Relaxed structures: P-4m2 InGaSb2(100) [zincblende (110)] on Pnma GeS(001)

4 cells of InGaSb2(100) on 3 of GeS(001), with [02-1] along [010]; the film is strained by +1.6% and −1.5% in the plane and +0.1% along its normal. The learned potential PET-MAD placed the film on the substrate, for up to three pairs of terminations. DFT then relaxed up to 6 Å on each side of the interface, with the rest of the substrate held and the rest of the film rigid, and the same atoms of each slab alone.

The strained slab of P-4m2 InGaSb2(100) [zincblende (110)] alone (20 Ga, 20 In and 40 Sb atoms), relaxed in r2SCAN+rVV10:
80
Lattice="-10.8062 0 0 -3.6021 -10.5188 0 0 0 33.6" pbc="T T F"
Sb -11.374 -9.743 6.533
Sb -7.772 -7.114 6.533
Sb -4.17 -4.484 6.533
Sb -11.373 -1.854 6.533
In -8.7 -9.636 7.261
In -5.098 -7.006 7.261
In -12.301 -4.376 7.261
In -8.699 -1.747 7.261
Ga -12.027 -8.74 8.914
Ga -8.425 -6.11 8.914
Ga -4.823 -3.48 8.914
Ga -1.221 -0.851 8.914
Sb -3.889 -8.835 8.962
Sb -11.093 -6.206 8.962
Sb -7.491 -3.576 8.962
Sb -3.889 -0.946 8.962
In -8.425 -10.001 11.191
Sb -11.222 -9.923 11.184
In -4.823 -7.371 11.191
Sb -7.62 -7.293 11.184
In -12.027 -4.741 11.191
Sb -4.018 -4.664 11.184
In -8.425 -2.112 11.191
Sb -11.222 -2.034 11.184
Sb -3.9 -8.813 13.41
Ga -12.049 -8.706 13.411
Sb -11.104 -6.184 13.41
Ga -8.447 -6.077 13.411
Sb -7.502 -3.554 13.41
Ga -4.845 -3.447 13.411
Sb -3.9 -0.924 13.41
Ga -1.243 -0.817 13.411
In -8.43 -10.01 15.635
Sb -11.221 -9.94 15.635
In -4.827 -7.381 15.635
Sb -7.619 -7.31 15.635
In -12.032 -4.751 15.635
Sb -4.017 -4.681 15.635
Sb -11.221 -2.051 15.635
In -8.43 -2.121 15.635
Sb -3.9 -8.813 17.858
Ga -12.049 -8.706 17.86
Sb -11.104 -6.184 17.858
Ga -8.447 -6.077 17.86
Sb -7.502 -3.554 17.858
Ga -4.845 -3.447 17.86
Sb -3.9 -0.924 17.858
Ga -1.243 -0.817 17.86
In -8.43 -10.01 20.083
Sb -11.221 -9.94 20.083
In -4.827 -7.381 20.083
Sb -7.619 -7.31 20.083
In -12.032 -4.751 20.083
Sb -4.017 -4.681 20.083
Sb -11.221 -2.051 20.083
In -8.43 -2.121 20.083
Sb -3.9 -8.813 22.306
Ga -12.049 -8.706 22.308
Sb -11.104 -6.184 22.306
Ga -8.447 -6.077 22.308
Sb -7.502 -3.554 22.306
Ga -4.845 -3.447 22.308
Sb -3.9 -0.924 22.306
Ga -1.243 -0.817 22.308
Sb -11.19 -9.984 24.476
Sb -7.588 -7.355 24.476
Sb -3.985 -4.725 24.476
Sb -11.189 -2.095 24.476
In -8.386 -10.075 24.633
In -4.784 -7.445 24.633
In -11.988 -4.816 24.633
In -8.386 -2.186 24.633
Ga -12.31 -8.35 26.206
Ga -8.708 -5.72 26.206
Ga -5.106 -3.09 26.206
Ga -1.504 -0.461 26.206
Sb -3.998 -8.703 27.068
Sb -11.202 -6.073 27.068
Sb -7.6 -3.443 27.068
Sb -3.998 -0.814 27.068

The interface (20 Ga, 60 Ge, 20 In, 60 S and 40 Sb atoms), relaxed in r2SCAN+rVV10:
200
Lattice="-10.8062 0 0 -3.6021 -10.5188 0 0 0 60.48" pbc="T T F"
Ge -11.7 -10.05 7.833
Ge -8.098 -10.05 7.833
Ge -4.496 -10.05 7.833
S -13.501 -9.042 9.103
S -9.899 -9.042 9.103
S -6.296 -9.042 9.103
S -8.102 -1.595 9.117
S -4.5 -1.595 9.117
S -0.897 -1.595 9.117
Ge -9.907 -6.6 9.592
Ge -6.305 -6.6 9.592
Ge -2.703 -6.6 9.592
Ge -9.903 -1.268 10.712
Ge -6.301 -1.268 10.712
Ge -2.699 -1.268 10.712
S -11.708 -6.887 11.17
S -8.106 -6.887 11.17
S -4.504 -6.887 11.17
S -9.904 -3.631 11.295
S -6.302 -3.631 11.295
S -2.7 -3.631 11.295
Ge -11.7 -9.257 11.899
Ge -8.098 -9.257 11.899
Ge -4.496 -9.257 11.899
Ge -11.703 -3.939 12.887
Ge -8.101 -3.939 12.887
Ge -4.499 -3.939 12.887
S -13.5 -8.911 13.486
S -9.898 -8.911 13.486
S -6.296 -8.911 13.486
S -8.105 -1.595 13.595
S -4.503 -1.595 13.595
S -0.9 -1.595 13.595
Ge -9.906 -6.559 14.143
Ge -6.304 -6.559 14.143
Ge -2.702 -6.559 14.143
Ge -9.906 -1.299 15.19
Ge -6.304 -1.299 15.19
Ge -2.702 -1.299 15.19
S -11.707 -6.854 15.739
S -8.105 -6.854 15.739
S -4.503 -6.854 15.739
S -9.906 -3.664 15.799
S -6.304 -3.664 15.799
S -2.702 -3.664 15.799
Ge -11.707 -9.219 16.348
Ge -8.105 -9.219 16.348
Ge -4.503 -9.219 16.348
Ge -11.707 -3.96 17.395
Ge -8.105 -3.96 17.395
Ge -4.503 -3.96 17.395
S -13.508 -8.924 17.943
S -9.906 -8.924 17.943
S -6.304 -8.924 17.943
S -8.105 -1.595 18.004
S -4.503 -1.595 18.004
S -0.9 -1.595 18.004
Ge -9.906 -6.559 18.553
Ge -6.304 -6.559 18.553
Ge -2.702 -6.559 18.553
Ge -9.906 -1.299 19.599
Ge -6.304 -1.299 19.599
Ge -2.702 -1.299 19.599
S -11.707 -6.854 20.148
S -8.105 -6.854 20.148
S -4.503 -6.854 20.148
S -9.906 -3.664 20.209
S -6.304 -3.664 20.209
S -2.702 -3.664 20.209
Ge -11.707 -9.219 20.757
Ge -8.105 -9.219 20.757
Ge -4.503 -9.219 20.757
Ge -11.707 -3.96 21.804
Ge -8.105 -3.96 21.804
Ge -4.503 -3.96 21.804
S -13.508 -8.924 22.352
S -9.906 -8.924 22.352
S -6.304 -8.924 22.352
S -8.105 -1.595 22.413
S -4.503 -1.595 22.413
S -0.9 -1.595 22.413
Ge -9.906 -6.559 22.962
Ge -6.304 -6.559 22.962
Ge -2.702 -6.559 22.962
Ge -9.906 -1.299 24.009
Ge -6.304 -1.299 24.009
Ge -2.702 -1.299 24.009
S -8.1 -6.855 24.559
S -11.708 -6.847 24.567
S -4.511 -6.849 24.561
S -2.701 -3.669 24.646
S -9.904 -3.661 24.668
S -6.312 -3.652 24.66
Ge -11.719 -9.191 25.251
Ge -8.11 -9.207 25.256
Ge -4.492 -9.188 25.254
Ge -11.709 -4.01 26.222
Ge -4.504 -4.001 26.219
Ge -8.108 -4.006 26.26
S -9.929 -8.904 26.828
S -6.284 -8.943 26.853
S -13.512 -8.844 26.868
S -4.479 -1.59 26.87
S -0.918 -1.62 26.913
S -8.098 -1.587 26.956
Ge -2.717 -6.469 27.362
Ge -9.741 -6.546 27.509
Ge -6.478 -6.606 27.564
Ge -9.944 -1.294 28.502
Ge -6.235 -1.253 28.474
Ge -2.724 -1.248 28.461
S -11.713 -6.758 28.935
S -6.34 -3.726 29.039
S -8.134 -7.053 29.125
S -4.502 -6.866 29.067
S -2.738 -3.784 29.057
S -9.845 -3.698 29.106
Ge -4.552 -4.819 30.084
Ge -11.676 -4.761 30.296
Ge -8.085 -2.992 30.547
Sb -4.131 -10.103 31.951
Sb -11.448 -7.541 32.145
Sb -4.2 -1.926 32.098
Sb -7.666 -4.934 32.368
Ga -4.979 -4.455 32.562
Ga -8.945 -7.253 32.849
Ga -1.677 -1.805 32.869
Ga -12.505 -9.847 32.955
In -4.915 -8.763 34.368
In -12.161 -6.168 34.534
Sb -4.155 -6.02 34.566
In -8.611 -3.497 34.601
In -4.948 -0.839 34.564
Sb -7.718 -8.664 34.708
Sb -11.407 -3.43 34.664
Sb -7.746 -0.83 34.758
Sb -4.101 -10.112 36.767
Sb -11.269 -7.526 36.836
Sb -7.661 -4.898 36.846
Ga -4.992 -4.815 36.826
Sb -4.07 -2.272 36.827
Ga -12.247 -10.039 36.9
Ga -8.607 -7.402 36.892
Ga -1.41 -2.145 36.871
Sb -7.775 -8.658 39.071
In -4.983 -8.729 39.071
In -12.187 -6.099 39.071
Sb -4.172 -6.028 39.071
In -8.585 -3.469 39.071
Sb -11.377 -3.399 39.071
Sb -7.775 -0.769 39.071
In -4.983 -0.84 39.071
Sb -4.056 -10.161 41.294
Ga -12.204 -10.054 41.296
Sb -11.26 -7.531 41.294
Ga -8.602 -7.424 41.296
Sb -7.658 -4.902 41.294
Ga -5 -4.795 41.296
Sb -4.056 -2.272 41.294
Ga -1.398 -2.165 41.296
Sb -7.775 -8.658 43.519
In -4.983 -8.729 43.519
In -12.187 -6.099 43.519
Sb -4.172 -6.028 43.519
In -8.585 -3.469 43.519
Sb -11.377 -3.399 43.519
Sb -7.775 -0.769 43.519
In -4.983 -0.84 43.519
Sb -4.056 -10.161 45.743
Ga -12.204 -10.054 45.744
Sb -11.26 -7.531 45.743
Ga -8.602 -7.424 45.744
Sb -7.658 -4.902 45.743
Ga -5 -4.795 45.744
Sb -4.056 -2.272 45.743
Ga -1.398 -2.165 45.744
Sb -7.775 -8.658 47.967
In -4.983 -8.729 47.967
In -12.187 -6.099 47.967
Sb -4.172 -6.028 47.967
In -8.585 -3.469 47.967
Sb -11.377 -3.399 47.967
Sb -7.775 -0.769 47.967
In -4.983 -0.84 47.967
Sb -4.046 -10.205 50.187
Ga -12.192 -10.105 50.242
Sb -11.25 -7.575 50.187
Ga -8.59 -7.475 50.242
Sb -7.648 -4.945 50.187
Ga -4.988 -4.845 50.242
Sb -4.046 -2.316 50.187
Ga -1.386 -2.216 50.242
In -5.247 -8.359 51.881
In -12.451 -5.729 51.881
In -8.849 -3.099 51.881
In -5.247 -0.469 51.881
Sb -7.914 -8.48 52.626
Sb -4.312 -5.851 52.626
Sb -11.516 -3.221 52.626
Sb -7.914 -0.591 52.626

The strained slab of P-4m2 InGaSb2(100) [zincblende (110)] alone (20 Ga, 20 In and 40 Sb atoms), relaxed in r2SCAN+rVV10:
80
Lattice="-10.8062 0 0 -3.6021 -10.5188 0 0 0 33.6" pbc="T T F"
Sb -4.182 -10.042 6.523
Sb -11.386 -7.412 6.523
Sb -7.784 -4.783 6.523
Sb -4.182 -2.153 6.523
Ga -12.501 -9.682 7.401
Ga -8.899 -7.052 7.401
Ga -5.297 -4.423 7.401
Ga -1.694 -1.793 7.401
In -4.974 -8.752 8.935
In -12.178 -6.122 8.935
In -8.576 -3.492 8.935
In -4.974 -0.863 8.935
Sb -7.774 -8.671 9.143
Sb -4.172 -6.041 9.143
Sb -11.376 -3.412 9.143
Sb -7.774 -0.782 9.143
Sb -4.085 -10.134 11.259
Ga -12.226 -10.035 11.331
Sb -11.29 -7.504 11.259
Ga -8.624 -7.406 11.331
Sb -7.688 -4.875 11.259
Ga -5.022 -4.776 11.331
Sb -4.085 -2.245 11.259
Ga -1.42 -2.146 11.331
Sb -7.785 -8.659 13.522
In -4.993 -8.73 13.522
In -12.197 -6.1 13.522
Sb -4.183 -6.03 13.522
In -8.595 -3.47 13.522
Sb -11.387 -3.4 13.522
Sb -7.785 -0.77 13.522
In -4.993 -0.841 13.522
Sb -4.066 -10.162 15.746
Ga -12.215 -10.055 15.747
Sb -11.27 -7.532 15.746
Ga -8.613 -7.426 15.747
Sb -7.668 -4.903 15.746
Ga -5.011 -4.796 15.747
Sb -4.066 -2.273 15.746
Ga -1.408 -2.166 15.747
Sb -7.785 -8.659 17.971
In -4.993 -8.73 17.97
In -12.197 -6.1 17.97
Sb -4.183 -6.03 17.971
In -8.595 -3.47 17.97
Sb -11.387 -3.4 17.971
Sb -7.785 -0.77 17.971
In -4.993 -0.841 17.97
Sb -4.066 -10.162 20.194
Ga -12.215 -10.055 20.195
Sb -11.27 -7.532 20.194
Ga -8.613 -7.426 20.195
Sb -7.668 -4.903 20.194
Ga -5.011 -4.796 20.195
Sb -4.066 -2.273 20.194
Ga -1.408 -2.166 20.195
Sb -7.785 -8.659 22.419
In -4.993 -8.73 22.419
In -12.197 -6.1 22.419
Sb -4.183 -6.03 22.419
In -8.595 -3.47 22.419
Sb -11.387 -3.4 22.419
Sb -7.785 -0.77 22.419
In -4.993 -0.841 22.419
Sb -4.057 -10.206 24.639
Sb -11.261 -7.576 24.639
Sb -7.659 -4.946 24.639
Sb -4.057 -2.317 24.639
Ga -12.202 -10.106 24.693
Ga -8.6 -7.476 24.693
Ga -4.998 -4.846 24.693
Ga -1.396 -2.217 24.693
In -5.257 -8.36 26.332
In -12.461 -5.73 26.332
In -8.859 -3.1 26.332
In -5.257 -0.471 26.332
Sb -7.925 -8.482 27.077
Sb -4.322 -5.852 27.077
Sb -11.527 -3.222 27.077
Sb -7.925 -0.593 27.077
